Relaxed structures from a DFT study of an adatom of Cr on free-standing monolayer 2H-WSe2

They can include metastable forms and reference structures, such as a clean host or a free molecule. Learned potentials proposed many of the starting structures, and made any amorphous part.

A slab (CrSe72W36, charge +2, net moment 4 μB), relaxed in r2SCAN+rVV10:
109
Lattice="19.7951 0 0 -9.8975 17.143 0 0 0 19" pbc="T T F"
Se 3.3 1.906 7.033
Se 6.598 1.907 7.017
Se 9.898 1.903 7.006
Se 13.199 1.907 7.017
Se 16.497 1.905 7.034
Se -1.652 4.754 7.028
Se 1.653 4.753 7.028
Se 4.949 4.756 7.015
Se 8.247 4.762 7.004
Se 11.55 4.761 7.005
Se 14.846 4.757 7.015
Se -3.298 7.617 7.007
Se 0 7.609 7.011
Se 3.298 7.617 7.007
Se 6.601 7.618 7.005
Se 9.898 7.614 7.004
Se 13.195 7.618 7.006
Se -4.952 10.475 7.008
Se -1.652 10.477 7.005
Se 1.653 10.476 7.004
Se 4.951 10.475 7.008
Se 8.25 10.476 7.015
Se 11.546 10.475 7.015
Se -6.608 13.337 7.029
Se -3.304 13.338 7.013
Se 0 13.333 7.006
Se 3.305 13.339 7.013
Se 6.609 13.337 7.028
Se 9.897 13.327 7.03
Se -4.956 16.194 7.03
Se -1.652 16.194 7.008
Se 1.654 16.193 7.008
Se 4.957 16.194 7.031
Se 0 1.891 7.075
Se -8.254 16.195 7.076
Se 8.255 16.196 7.077
W 3.317 0.019 8.715
W 6.604 0.002 8.685
W 13.192 0.002 8.685
W 16.479 0.018 8.715
W 1.67 2.864 8.712
W 4.955 2.858 8.693
W 8.255 2.861 8.676
W 11.542 2.86 8.676
W 14.843 2.858 8.693
W 18.127 2.865 8.713
W 0.001 5.711 8.689
W 3.307 5.72 8.683
W 6.6 5.714 8.675
W 9.899 5.71 8.672
W 13.196 5.716 8.675
W 16.489 5.72 8.683
W -1.648 8.572 8.674
W 1.648 8.571 8.673
W 4.95 8.567 8.673
W 8.251 8.567 8.674
W 11.544 8.566 8.675
W 14.846 8.568 8.673
W -6.596 11.423 8.684
W -3.302 11.428 8.674
W 0.001 11.425 8.67
W 3.301 11.429 8.674
W 6.596 11.422 8.683
W 9.898 11.418 8.692
W -4.949 14.283 8.692
W -1.647 14.289 8.675
W 1.647 14.288 8.675
W 4.951 14.283 8.692
W 8.258 14.262 8.712
W 11.537 14.261 8.712
W -9.896 17.138 8.746
W 0.001 17.141 8.674
Se 9.898 1.903 10.343
Se 8.251 4.765 10.342
Se 11.546 4.764 10.342
Se -3.299 7.627 10.344
Se 0 7.626 10.345
Se 3.3 7.627 10.343
Se 6.601 7.618 10.341
Se 9.897 7.611 10.341
Se 13.195 7.619 10.341
Se -4.944 10.468 10.344
Se -1.649 10.478 10.339
Se 1.65 10.477 10.339
Se 4.943 10.467 10.343
Se 8.242 10.461 10.35
Se 11.553 10.46 10.35
Se -3.289 13.329 10.346
Se 0 13.329 10.339
Se 3.29 13.329 10.346
Se -1.642 16.19 10.346
Se 1.643 16.189 10.346
Se 3.322 1.921 10.379
Se 6.615 1.909 10.35
Se 13.182 1.909 10.351
Se 16.475 1.921 10.379
Se 0.001 1.971 10.39
Se -1.662 4.788 10.361
Se 1.663 4.787 10.36
Se 4.959 4.771 10.35
Se 14.837 4.771 10.351
Se -6.585 13.311 10.361
Se 6.586 13.31 10.362
Se 9.897 13.301 10.379
Se -8.183 16.153 10.392
Se -4.921 16.186 10.362
Se 4.922 16.186 10.362
Se 8.185 16.154 10.392
Cr 9.902 17.126 11.996

A slab (CrSe72W36, charge +2, net moment 6 μB), relaxed in r2SCAN+rVV10:
109
Lattice="19.7951 0 0 -9.8975 17.143 0 0 0 19" pbc="T T F"
Se 3.301 1.902 7.038
Se 6.594 1.906 7.019
Se 9.899 1.909 7.011
Se 13.202 1.904 7.019
Se 16.495 1.904 7.04
Se -1.649 4.752 7.03
Se 1.649 4.753 7.03
Se 4.95 4.76 7.021
Se 8.25 4.76 7.011
Se 11.545 4.762 7.011
Se 14.848 4.76 7.021
Se -3.303 7.616 7.013
Se 0.001 7.614 7.018
Se 3.302 7.614 7.012
Se 6.597 7.618 7.011
Se 9.899 7.622 7.01
Se 13.197 7.616 7.011
Se -4.95 10.479 7.013
Se -1.65 10.475 7.01
Se 1.648 10.476 7.01
Se 4.952 10.478 7.012
Se 8.252 10.476 7.021
Se 11.542 10.478 7.021
Se -6.605 13.334 7.033
Se -3.308 13.337 7.016
Se 0.001 13.338 7.009
Se 3.307 13.335 7.017
Se 6.604 13.336 7.032
Se 9.898 13.336 7.037
Se -4.954 16.197 7.032
Se -1.65 16.191 7.013
Se 1.651 16.193 7.014
Se 4.957 16.198 7.031
Se 0.001 1.895 7.085
Se -8.26 16.195 7.084
Se 8.26 16.195 7.085
W 3.316 0.01 8.718
W 6.607 0.003 8.688
W 9.897 0.005 8.679
W 13.192 0.001 8.688
W 16.479 0.011 8.718
W 1.675 2.868 8.717
W 4.954 2.86 8.697
W 8.247 2.856 8.681
W 11.55 2.858 8.681
W 14.839 2.862 8.698
W 18.124 2.868 8.718
W -3.299 5.717 8.688
W -0.001 5.714 8.694
W 3.3 5.716 8.688
W 6.605 5.715 8.681
W 9.897 5.718 8.678
W 13.192 5.713 8.681
W -4.951 8.574 8.679
W -1.654 8.57 8.679
W 1.656 8.571 8.679
W 4.949 8.574 8.678
W 8.247 8.565 8.681
W 11.55 8.568 8.681
W -3.297 11.428 8.679
W -0.001 11.433 8.675
W 3.298 11.425 8.679
W 6.598 11.421 8.688
W 9.897 11.428 8.698
W 13.196 11.418 8.688
W -4.949 14.289 8.695
W -1.651 14.284 8.679
W 1.652 14.286 8.679
W 4.947 14.29 8.695
W 8.25 14.259 8.717
W 11.545 14.262 8.717
W 0 0.001 8.761
Se 9.899 1.908 10.347
Se 8.253 4.762 10.347
Se 11.542 4.764 10.347
Se -3.304 7.626 10.349
Se 0.001 7.629 10.348
Se 3.303 7.624 10.349
Se 6.596 7.618 10.347
Se 9.899 7.618 10.348
Se 13.198 7.617 10.348
Se -4.942 10.472 10.349
Se -1.647 10.476 10.344
Se 1.645 10.477 10.344
Se 4.943 10.471 10.35
Se 0.001 13.334 10.344
Se 3.293 13.327 10.35
Se -1.64 16.188 10.348
Se 1.64 16.189 10.348
Se 3.323 1.915 10.382
Se 6.61 1.907 10.357
Se 13.186 1.905 10.357
Se 16.473 1.917 10.382
Se 0.002 1.982 10.397
Se -1.659 4.787 10.369
Se 1.659 4.787 10.367
Se 4.959 4.773 10.354
Se 14.839 4.774 10.355
Se 8.245 10.461 10.355
Se 11.549 10.463 10.356
Se -6.581 13.309 10.366
Se -3.293 13.329 10.351
Se 6.579 13.31 10.366
Se 9.898 13.31 10.384
Se -8.184 16.151 10.4
Se -4.919 16.189 10.367
Se 4.922 16.189 10.368
Se 8.183 16.15 10.4
Cr -0.001 0.002 11.991

A slab (CrSe72W36, charge +1, net moment 5 μB), relaxed in r2SCAN+rVV10:
109
Lattice="19.7951 0 0 -9.8975 17.143 0 0 0 19" pbc="T T F"
Se 6.597 1.907 7.043
Se 9.899 1.907 7.034
Se 13.201 1.907 7.043
Se 4.95 4.758 7.044
Se 8.249 4.761 7.033
Se 11.548 4.762 7.033
Se 14.846 4.758 7.044
Se -3.3 7.617 7.035
Se 0 7.611 7.04
Se 3.301 7.616 7.035
Se 6.6 7.617 7.034
Se 9.898 7.618 7.033
Se 13.195 7.618 7.034
Se -4.952 10.477 7.035
Se -1.651 10.475 7.031
Se 1.651 10.475 7.031
Se 4.952 10.476 7.036
Se 8.251 10.477 7.044
Se 11.543 10.477 7.044
Se -3.305 13.337 7.039
Se 0.001 13.335 7.032
Se 3.306 13.337 7.04
Se -1.65 16.193 7.035
Se 1.652 16.193 7.035
Se 0.001 1.892 7.108
Se 3.301 1.905 7.062
Se 16.496 1.905 7.063
Se -1.651 4.754 7.055
Se 1.652 4.753 7.055
Se -6.606 13.335 7.056
Se 6.606 13.335 7.056
Se 9.897 13.332 7.063
Se -8.258 16.195 7.108
Se -4.954 16.196 7.055
Se 4.956 16.196 7.056
Se 8.259 16.196 7.109
W 3.319 0.014 8.74
W 6.606 0.002 8.71
W 9.898 0.002 8.699
W 13.191 0.002 8.71
W 16.477 0.014 8.74
W 1.673 2.867 8.739
W 4.956 2.86 8.72
W 8.252 2.859 8.702
W 11.546 2.86 8.702
W 14.841 2.86 8.72
W 18.124 2.867 8.74
W -3.304 5.719 8.71
W 0.001 5.713 8.716
W 3.305 5.719 8.71
W 6.603 5.715 8.702
W 9.898 5.714 8.698
W 13.194 5.715 8.702
W -4.95 8.571 8.699
W -1.651 8.572 8.699
W 1.651 8.571 8.699
W 4.951 8.57 8.699
W 8.249 8.567 8.702
W 11.546 8.568 8.702
W -3.3 11.428 8.7
W 0 11.429 8.696
W 3.299 11.427 8.7
W 6.597 11.421 8.71
W 9.897 11.421 8.721
W 13.198 11.421 8.71
W -4.949 14.285 8.717
W -1.649 14.287 8.7
W 1.649 14.287 8.7
W 4.95 14.286 8.718
W 8.25 14.261 8.741
W 11.545 14.261 8.74
W 0.001 -0.001 8.783
Se 3.323 1.918 10.404
Se 6.614 1.908 10.376
Se 9.899 1.905 10.367
Se 13.183 1.908 10.376
Se 16.474 1.918 10.404
Se 0.001 1.987 10.419
Se -1.662 4.789 10.387
Se 1.662 4.789 10.387
Se 4.959 4.772 10.376
Se 8.253 4.763 10.367
Se 11.544 4.764 10.367
Se 14.837 4.773 10.376
Se -3.302 7.628 10.369
Se 0 7.628 10.369
Se 3.302 7.627 10.369
Se 6.599 7.618 10.367
Se 9.898 7.614 10.367
Se 13.196 7.619 10.367
Se -4.942 10.47 10.369
Se -1.647 10.477 10.363
Se 1.648 10.477 10.363
Se 4.942 10.469 10.369
Se 8.243 10.461 10.377
Se 11.552 10.462 10.377
Se -6.58 13.309 10.388
Se -3.291 13.329 10.37
Se 0 13.331 10.363
Se 3.291 13.329 10.37
Se 6.581 13.308 10.388
Se 9.898 13.306 10.404
Se -8.176 16.149 10.42
Se 8.177 16.149 10.421
Se -4.918 16.187 10.387
Se -1.64 16.189 10.369
Se 1.642 16.189 10.369
Se 4.92 16.187 10.388
Cr 0.001 -0.001 11.969

A slab (CrSe72W36, charge +1, net moment 5 μB), relaxed in r2SCAN+rVV10:
109
Lattice="19.7951 0 0 -9.8975 17.143 0 0 0 19" pbc="T T F"
Se 0.001 1.9 6.971
Se 3.305 1.906 6.964
Se 6.601 1.905 6.958
Se 9.899 1.905 6.955
Se 13.197 1.905 6.959
Se 16.493 1.905 6.966
Se -1.65 4.757 6.962
Se 1.65 4.757 6.962
Se 4.951 4.762 6.956
Se 8.25 4.761 6.954
Se 11.547 4.761 6.955
Se 14.845 4.762 6.958
Se -3.3 7.619 6.958
Se -0.001 7.617 6.957
Se 3.3 7.618 6.957
Se 6.599 7.617 6.956
Se 9.897 7.617 6.958
Se 13.196 7.618 6.958
Se -4.953 10.478 6.963
Se -1.651 10.478 6.958
Se 1.65 10.477 6.957
Se 4.952 10.477 6.963
Se 8.249 10.471 6.965
Se 11.545 10.472 6.965
Se -6.601 13.335 6.972
Se -3.302 13.336 6.963
Se 0 13.335 6.958
Se 3.302 13.336 6.963
Se 6.602 13.334 6.971
Se 9.898 13.326 6.99
Se -8.241 16.193 6.989
Se -4.945 16.194 6.965
Se -1.648 16.192 6.957
Se 1.65 16.192 6.958
Se 4.947 16.193 6.966
Se 8.243 16.192 6.99
W 0.001 0.009 8.645
W 3.322 0.013 8.639
W 6.605 0.003 8.627
W 9.898 0.002 8.622
W 13.192 0.002 8.628
W 16.475 0.012 8.639
W 1.653 2.856 8.633
W 4.955 2.861 8.626
W 8.251 2.858 8.621
W 11.547 2.858 8.622
W 14.842 2.861 8.628
W 18.144 2.856 8.634
W -3.301 5.714 8.624
W 0 5.713 8.625
W 3.302 5.713 8.624
W 6.601 5.713 8.621
W 9.898 5.711 8.622
W 13.195 5.713 8.622
W -1.65 8.571 8.623
W 1.65 8.571 8.622
W 4.95 8.568 8.624
W 8.246 8.564 8.627
W 11.548 8.565 8.627
W 14.845 8.57 8.625
W -3.3 11.43 8.626
W 0 11.429 8.623
W 3.299 11.429 8.626
W 6.6 11.426 8.634
W 9.897 11.401 8.639
W 13.194 11.427 8.635
W -8.238 14.28 8.645
W -4.948 14.288 8.634
W -1.649 14.288 8.625
W 1.649 14.288 8.625
W 4.948 14.287 8.634
W 8.239 14.279 8.646
Se 0.001 1.919 10.305
Se 3.313 1.921 10.3
Se 6.606 1.909 10.291
Se 9.899 1.906 10.288
Se 13.191 1.909 10.292
Se 16.485 1.921 10.3
Se -1.651 4.767 10.292
Se 1.652 4.767 10.292
Se 4.953 4.766 10.29
Se 8.25 4.761 10.288
Se 11.547 4.761 10.288
Se 14.843 4.767 10.291
Se -3.299 7.619 10.29
Se 0 7.62 10.288
Se 3.298 7.619 10.288
Se 6.596 7.612 10.291
Se 9.897 7.61 10.291
Se 13.199 7.614 10.291
Se -4.945 10.472 10.293
Se -1.649 10.476 10.289
Se 1.648 10.475 10.289
Se 4.944 10.471 10.292
Se 8.239 10.456 10.3
Se 11.554 10.457 10.3
Se -6.586 13.326 10.305
Se -3.293 13.333 10.293
Se 0 13.333 10.29
Se 3.293 13.332 10.293
Se 6.586 13.325 10.305
Se 9.898 13.307 10.306
Se -8.224 16.203 10.306
Se -4.928 16.193 10.3
Se -1.643 16.192 10.291
Se 1.644 16.192 10.291
Se 4.93 16.192 10.3
Se 8.227 16.201 10.308
Cr 9.903 15.237 12.046

A slab (CrSe72W36, net moment 6 μB), relaxed in r2SCAN+rVV10:
109
Lattice="19.7951 0 0 -9.8975 17.143 0 0 0 19" pbc="T T F"
Se 0.001 1.896 6.847
Se 3.302 1.906 6.835
Se 6.6 1.905 6.834
Se 9.899 1.904 6.833
Se 13.197 1.905 6.834
Se 16.496 1.906 6.835
Se -1.648 4.758 6.84
Se 1.649 4.757 6.84
Se 4.949 4.763 6.834
Se 8.249 4.762 6.832
Se 11.548 4.762 6.832
Se 14.847 4.763 6.834
Se -3.299 7.619 6.837
Se -0.001 7.618 6.838
Se 3.298 7.619 6.837
Se 6.597 7.618 6.834
Se 9.898 7.618 6.834
Se 13.198 7.619 6.834
Se -4.952 10.479 6.841
Se -1.651 10.477 6.839
Se 1.649 10.477 6.838
Se 4.951 10.478 6.84
Se 8.247 10.474 6.835
Se 11.548 10.474 6.835
Se -6.605 13.337 6.848
Se -3.302 13.335 6.841
Se 0 13.333 6.838
Se 3.303 13.334 6.84
Se 6.605 13.337 6.847
Se -4.946 16.191 6.835
Se -1.648 16.19 6.834
Se 1.65 16.19 6.834
Se 4.948 16.19 6.836
Se 9.898 13.337 6.853
Se -8.251 16.187 6.852
Se 8.253 16.187 6.852
W 3.309 0.005 8.496
W 6.603 0.001 8.5
W 9.899 0.001 8.499
W 13.194 0 8.5
W 16.488 0.005 8.496
W 1.653 2.853 8.507
W 4.952 2.86 8.499
W 8.25 2.857 8.498
W 11.547 2.858 8.498
W 14.845 2.859 8.499
W 18.144 2.853 8.507
W -3.299 5.714 8.501
W 0 5.713 8.504
W 3.3 5.713 8.501
W 6.599 5.713 8.499
W 9.898 5.713 8.498
W 13.197 5.714 8.499
W -4.949 8.571 8.502
W -1.65 8.572 8.503
W 1.649 8.571 8.502
W 4.949 8.57 8.501
W 8.246 8.568 8.499
W 11.548 8.568 8.5
W -3.3 11.429 8.505
W 0 11.429 8.503
W 3.299 11.429 8.504
W 6.602 11.428 8.507
W 9.897 11.416 8.496
W 13.192 11.428 8.507
W -8.248 14.286 8.523
W -4.95 14.289 8.507
W -1.649 14.287 8.502
W 1.65 14.287 8.502
W 4.951 14.289 8.507
W 8.248 14.286 8.523
W -9.897 17.141 8.522
Se 0.001 1.911 10.18
Se 3.308 1.907 10.169
Se 6.602 1.906 10.163
Se 9.899 1.906 10.164
Se 13.195 1.906 10.163
Se 16.49 1.907 10.169
Se -1.651 4.762 10.168
Se 1.652 4.762 10.168
Se 4.951 4.762 10.165
Se 8.25 4.761 10.163
Se 11.547 4.761 10.164
Se 14.845 4.762 10.165
Se -3.3 7.618 10.167
Se 0 7.619 10.168
Se 3.299 7.618 10.166
Se 6.598 7.616 10.166
Se 9.897 7.616 10.163
Se 13.196 7.617 10.166
Se -4.95 10.475 10.168
Se -1.65 10.476 10.168
Se 1.649 10.476 10.168
Se 4.949 10.474 10.168
Se 8.249 10.467 10.169
Se 11.545 10.468 10.169
Se -6.592 13.33 10.181
Se -3.298 13.335 10.169
Se 0 13.334 10.167
Se 3.298 13.334 10.168
Se 6.592 13.329 10.18
Se 9.897 13.326 10.195
Se -8.24 16.194 10.195
Se -4.942 16.196 10.169
Se -1.647 16.192 10.166
Se 1.649 16.192 10.166
Se 4.944 16.195 10.169
Se 8.243 16.193 10.195
Cr 9.903 15.237 12.168

A slab (CrSe72W36, charge +1, net moment 5 μB), relaxed in HSE06:
109
Lattice="19.7233 0 0 -9.8616 17.0809 0 0 0 19" pbc="T T F"
Se 0.001 1.892 7.024
Se 3.291 1.899 6.99
Se 6.575 1.899 6.98
Se 9.863 1.899 6.973
Se 13.151 1.9 6.98
Se 16.434 1.9 6.991
Se -1.646 4.741 6.987
Se 1.646 4.74 6.987
Se 4.933 4.742 6.979
Se 8.219 4.744 6.972
Se 11.505 4.745 6.973
Se 14.791 4.744 6.979
Se -3.289 7.591 6.975
Se 0 7.587 6.978
Se 3.288 7.59 6.975
Se 6.576 7.59 6.973
Se 9.861 7.59 6.972
Se 13.147 7.591 6.973
Se -4.932 10.438 6.975
Se -1.645 10.438 6.973
Se 1.644 10.438 6.973
Se 4.931 10.437 6.975
Se 8.219 10.436 6.979
Se 11.502 10.437 6.979
Se -6.578 13.283 6.987
Se -3.291 13.288 6.979
Se 0 13.286 6.973
Se 3.291 13.288 6.979
Se 6.579 13.284 6.988
Se 9.862 13.28 6.99
Se -8.222 16.133 7.024
Se -4.933 16.136 6.988
Se -1.643 16.133 6.975
Se 1.645 16.133 6.975
Se 4.934 16.135 6.988
Se 8.223 16.133 7.024
W 6.581 0.002 8.643
W 9.862 0.001 8.636
W 13.145 0.002 8.643
W 4.937 2.849 8.649
W 8.222 2.849 8.637
W 11.504 2.849 8.638
W 14.788 2.851 8.649
W -3.292 5.698 8.642
W 0 5.692 8.647
W 3.292 5.697 8.642
W 6.578 5.694 8.637
W 9.862 5.693 8.635
W 13.146 5.695 8.637
W -4.932 8.54 8.636
W -1.645 8.54 8.637
W 1.644 8.54 8.637
W 4.932 8.539 8.636
W 8.219 8.536 8.637
W 11.504 8.537 8.637
W -3.288 11.386 8.637
W 0 11.387 8.635
W 3.287 11.386 8.637
W 6.572 11.38 8.643
W 9.861 11.38 8.649
W 13.149 11.38 8.643
W -4.932 14.234 8.648
W -1.643 14.235 8.637
W 1.643 14.235 8.637
W 4.932 14.234 8.648
W 0 -0.001 8.687
W 3.304 0.012 8.662
W 16.421 0.012 8.663
W 1.664 2.855 8.662
W 18.062 2.856 8.661
W 8.221 14.212 8.661
W 11.504 14.211 8.662
Se 3.307 1.909 10.323
Se 6.587 1.9 10.305
Se 9.863 1.899 10.3
Se 13.139 1.901 10.305
Se 16.418 1.91 10.323
Se 0.001 1.955 10.324
Se 8.222 4.746 10.3
Se 11.503 4.746 10.3
Se -1.654 4.766 10.312
Se 1.654 4.765 10.312
Se 4.94 4.753 10.305
Se 14.784 4.754 10.305
Se -3.29 7.598 10.301
Se 0 7.598 10.301
Se 3.289 7.597 10.3
Se 6.575 7.59 10.299
Se 9.861 7.587 10.3
Se 13.148 7.591 10.299
Se -4.927 10.433 10.301
Se -1.643 10.439 10.297
Se 1.642 10.439 10.298
Se 4.926 10.432 10.301
Se 8.214 10.425 10.305
Se 11.508 10.426 10.305
Se -6.561 13.264 10.313
Se -3.281 13.282 10.301
Se 0 13.284 10.298
Se 3.282 13.282 10.301
Se 6.562 13.265 10.312
Se 9.862 13.261 10.323
Se -8.167 16.101 10.324
Se -4.908 16.13 10.312
Se -1.636 16.131 10.301
Se 1.638 16.131 10.301
Se 4.908 16.13 10.313
Se 8.168 16.101 10.325
Cr 0.002 0 12.028

A slab (CrSe72W36, charge +1, net moment 5 μB), relaxed in HSE06:
109
Lattice="19.7233 0 0 -9.8616 17.0809 0 0 0 19" pbc="T T F"
Se 0.001 1.898 6.901
Se 3.293 1.898 6.9
Se 6.578 1.899 6.895
Se 9.863 1.899 6.893
Se 13.149 1.899 6.896
Se 16.433 1.897 6.901
Se -1.645 4.742 6.896
Se 1.645 4.742 6.896
Se 4.934 4.744 6.894
Se 8.22 4.743 6.893
Se 11.505 4.744 6.893
Se 14.791 4.745 6.894
Se -3.288 7.591 6.893
Se -0.001 7.59 6.892
Se 3.288 7.591 6.893
Se 6.575 7.589 6.893
Se 9.862 7.589 6.895
Se 13.148 7.591 6.895
Se -4.933 10.439 6.897
Se -1.645 10.44 6.893
Se 1.644 10.439 6.893
Se 4.933 10.437 6.896
Se 8.22 10.433 6.9
Se 11.502 10.434 6.901
Se -6.573 13.284 6.902
Se -3.288 13.288 6.897
Se 0 13.287 6.893
Se 3.289 13.287 6.896
Se 6.574 13.283 6.901
Se 9.863 13.276 6.916
Se -8.21 16.135 6.916
Se -4.928 16.136 6.901
Se -1.642 16.134 6.895
Se 1.644 16.133 6.895
Se 4.93 16.135 6.901
Se 8.213 16.135 6.916
W 0.001 0.008 8.567
W 3.304 0.01 8.571
W 6.58 0.003 8.561
W 9.863 0.002 8.556
W 13.146 0.002 8.561
W 16.422 0.008 8.571
W -1.644 2.847 8.563
W 1.647 2.847 8.563
W 4.937 2.85 8.56
W 8.221 2.847 8.557
W 11.505 2.847 8.557
W 14.79 2.85 8.56
W -3.288 5.694 8.557
W 0 5.693 8.556
W 3.29 5.693 8.556
W 6.577 5.692 8.556
W 9.862 5.691 8.557
W 13.148 5.693 8.556
W -4.931 8.539 8.557
W -1.644 8.541 8.554
W 1.643 8.54 8.554
W 4.931 8.538 8.556
W 8.217 8.533 8.56
W 11.505 8.535 8.56
W -3.288 11.388 8.557
W 0 11.388 8.554
W 3.287 11.387 8.556
W 6.575 11.384 8.563
W 9.861 11.367 8.571
W 13.147 11.385 8.563
W -8.209 14.229 8.567
W -4.929 14.236 8.564
W -1.642 14.236 8.557
W 1.643 14.235 8.557
W 4.93 14.235 8.563
W 8.21 14.228 8.567
Se 0.002 1.91 10.226
Se 3.298 1.913 10.227
Se 6.582 1.901 10.222
Se 9.863 1.899 10.219
Se 13.145 1.901 10.222
Se 16.429 1.913 10.227
Se 4.934 4.749 10.22
Se 8.22 4.744 10.219
Se 11.505 4.744 10.219
Se 14.79 4.75 10.22
Se -1.645 4.75 10.22
Se 1.646 4.75 10.219
Se -3.286 7.592 10.218
Se 0 7.593 10.216
Se 3.286 7.592 10.217
Se 6.572 7.586 10.22
Se 9.861 7.584 10.222
Se 13.151 7.587 10.22
Se -4.927 10.435 10.22
Se -1.643 10.438 10.216
Se 1.642 10.438 10.216
Se 4.926 10.433 10.219
Se 8.209 10.421 10.227
Se 11.512 10.422 10.227
Se -6.563 13.278 10.228
Se -3.281 13.284 10.22
Se 0 13.284 10.218
Se 3.282 13.283 10.22
Se 6.564 13.277 10.226
Se 9.862 13.271 10.224
Se -8.206 16.138 10.225
Se -4.913 16.133 10.227
Se -1.638 16.132 10.22
Se 1.639 16.132 10.22
Se 4.915 16.132 10.227
Se 8.209 16.137 10.225
Cr 9.865 15.177 12.108

A slab (CrSe72W36, net moment 6 μB), relaxed in HSE06:
109
Lattice="19.7233 0 0 -9.8616 17.0809 0 0 0 19" pbc="T T F"
Se 0 1.888 6.847
Se 3.287 1.897 6.834
Se 6.574 1.898 6.826
Se 9.862 1.897 6.823
Se 13.15 1.898 6.826
Se 16.437 1.897 6.834
Se -1.644 4.737 6.833
Se 1.645 4.737 6.833
Se 4.931 4.744 6.826
Se 8.218 4.744 6.822
Se 11.506 4.744 6.822
Se 14.793 4.743 6.826
Se -3.286 7.59 6.825
Se 0.001 7.587 6.827
Se 3.288 7.59 6.825
Se 6.575 7.591 6.823
Se 9.862 7.591 6.822
Se 13.15 7.591 6.823
Se -4.931 10.439 6.825
Se -1.644 10.438 6.824
Se 1.645 10.438 6.824
Se 4.933 10.439 6.825
Se 8.22 10.438 6.826
Se 11.505 10.438 6.826
Se -6.58 13.288 6.833
Se -3.29 13.287 6.827
Se 0.001 13.285 6.824
Se 3.292 13.287 6.827
Se 6.582 13.288 6.833
Se 9.862 13.286 6.834
Se -8.226 16.136 6.847
Se -4.936 16.136 6.833
Se -1.645 16.132 6.825
Se 1.645 16.132 6.825
Se 4.937 16.136 6.833
Se 8.227 16.136 6.847
W 0 0 8.519
W 3.289 0.006 8.499
W 6.577 0.001 8.489
W 9.862 0 8.485
W 13.147 0.002 8.489
W 16.435 0.006 8.499
W 1.65 2.844 8.499
W 4.936 2.849 8.49
W 8.22 2.847 8.485
W 11.504 2.847 8.485
W 14.788 2.849 8.49
W 18.074 2.844 8.499
W -3.289 5.694 8.489
W 0 5.691 8.492
W 3.29 5.694 8.489
W 6.576 5.694 8.485
W 9.862 5.693 8.483
W 13.148 5.694 8.485
W -4.93 8.54 8.485
W -1.643 8.54 8.486
W 1.644 8.54 8.486
W 4.932 8.54 8.485
W 8.219 8.539 8.485
W 11.506 8.539 8.485
W -6.574 11.384 8.489
W -3.287 11.387 8.486
W 0.001 11.387 8.485
W 3.288 11.387 8.486
W 6.576 11.384 8.489
W 9.862 11.382 8.49
W -4.932 14.235 8.492
W -1.643 14.234 8.486
W 1.644 14.234 8.486
W 4.933 14.235 8.492
W 8.224 14.23 8.499
W 11.501 14.229 8.499
Se 6.58 1.9 10.15
Se 9.862 1.898 10.147
Se 13.144 1.9 10.15
Se 4.936 4.748 10.15
Se 8.22 4.745 10.146
Se 11.504 4.745 10.146
Se 14.788 4.747 10.15
Se -3.287 7.593 10.148
Se 0.001 7.593 10.149
Se 3.289 7.593 10.148
Se 6.576 7.591 10.147
Se 9.862 7.589 10.146
Se 13.149 7.591 10.147
Se -4.929 10.436 10.148
Se -1.643 10.438 10.147
Se 1.644 10.438 10.147
Se 4.93 10.436 10.148
Se 8.218 10.433 10.15
Se 11.506 10.432 10.15
Se -3.285 13.284 10.149
Se 0.001 13.284 10.147
Se 3.286 13.284 10.149
Se -1.641 16.131 10.148
Se 1.642 16.131 10.148
Se 0 1.915 10.183
Se 3.299 1.904 10.164
Se 16.425 1.904 10.164
Se -1.647 4.751 10.155
Se 1.648 4.751 10.155
Se -6.57 13.278 10.155
Se 6.572 13.278 10.155
Se 9.862 13.272 10.164
Se -8.202 16.123 10.183
Se -4.923 16.132 10.154
Se 4.924 16.132 10.154
Se 8.203 16.123 10.183
Cr 0 -0.001 12.178
